Relaxed structures from a DFT study of the aqueous cleavage of the Al-N bond of [Al(OH)3-NH2]⁻ (a cluster model of AlN in an alkali) by HF with H3O⁺; 3 further explicit waters, its parts already together

They can include metastable forms and fragments. Learned potentials proposed many of the starting structures.

The reactants' complex (1 Al, 1 F, 15 H, 1 N and 7 O atoms, singlet), relaxed in B3LYP-D4 in a continuum of water:
25
pbc="F F F"
O 1.052 -1.472 -0.309
Al -0.6 -1.297 0.329
O -1.363 -1.358 -1.521
O -1.614 -2.608 0.919
N 0.146 -1.045 2.193
F -1.684 1.071 -2
O 0.776 2.075 -2.408
O -1.216 0.474 0.385
O 0.494 2.163 1.45
O 2.221 0.931 -0.231
H 1.108 -1.725 -1.24
H -2.171 -1.874 -1.667
H -2.21 -3.069 0.317
H 0.571 -1.915 2.525
H -0.57 -0.795 2.883
H 0.874 -0.327 2.256
H -0.129 1.707 -2.271
H -1.536 -0.428 -1.894
H 1.312 1.702 -1.679
H -0.636 1.164 0.837
H -1.47 0.853 -0.524
H 0.349 3.08 1.171
H 1.241 1.83 0.89
H 3.186 0.869 -0.171
H 1.872 -0.006 -0.243

The products' complex (1 Al, 1 F, 15 H, 1 N and 7 O atoms, singlet), relaxed in B3LYP-D4 in a continuum of water:
25
pbc="F F F"
O -1.938 -0.25 0.961
Al -1.665 -1.193 -0.5
O -0.65 -2.533 0.033
O -0.888 -0.148 -1.704
N 0.492 0.515 2.068
F -3.124 -1.798 -1.171
O -1.127 2.497 -1.095
O 1.389 2.395 0.102
O 1.755 -1.776 0.919
O 1.852 0.011 -1.261
H -2.476 0.549 0.872
H 0.884 -2.159 0.614
H -1.039 -0.351 -2.639
H 1.1 -0.31 1.899
H -0.477 0.266 1.74
H 1.983 -0.637 -0.536
H -1.167 3.006 -1.918
H 0.49 0.763 3.061
H -1.079 1.547 -1.379
H 0.845 1.308 1.49
H 1.7 1.608 -0.407
H -0.569 -3.292 -0.56
H 2.31 -2.525 1.181
H 0.89 -0.068 -1.472
H 0.508 2.576 -0.3

An intermediate (1 Al, 1 F, 15 H, 1 N and 7 O atoms, singlet), relaxed in B3LYP-D4 in a continuum of water:
25
pbc="F F F"
O 0.641 -0.07 -0.969
Al -0.046 -1.42 0.013
O -0.769 -0.159 1.324
O -1.665 -2.06 -0.335
N 0.721 -2.848 -1.249
F 0.98 -2.041 1.273
O 2.329 1.602 0.303
O -2.595 1.59 0.438
O 1.02 1.322 2.659
O -1.002 1.921 -1.728
H 1.108 -0.324 -1.777
H -1.48 0.474 1.026
H -2.4 -1.652 0.14
H 0.345 -2.795 -2.201
H 1.74 -2.809 -1.335
H 1.568 0.81 3.273
H 2.209 2.48 -0.09
H 0.499 -3.788 -0.908
H 1.709 1.003 -0.198
H -3.427 1.177 0.164
H -2.109 1.789 -0.405
H -0.118 0.368 1.866
H 1.594 1.488 1.866
H -0.367 1.2 -1.459
H -0.487 2.741 -1.691
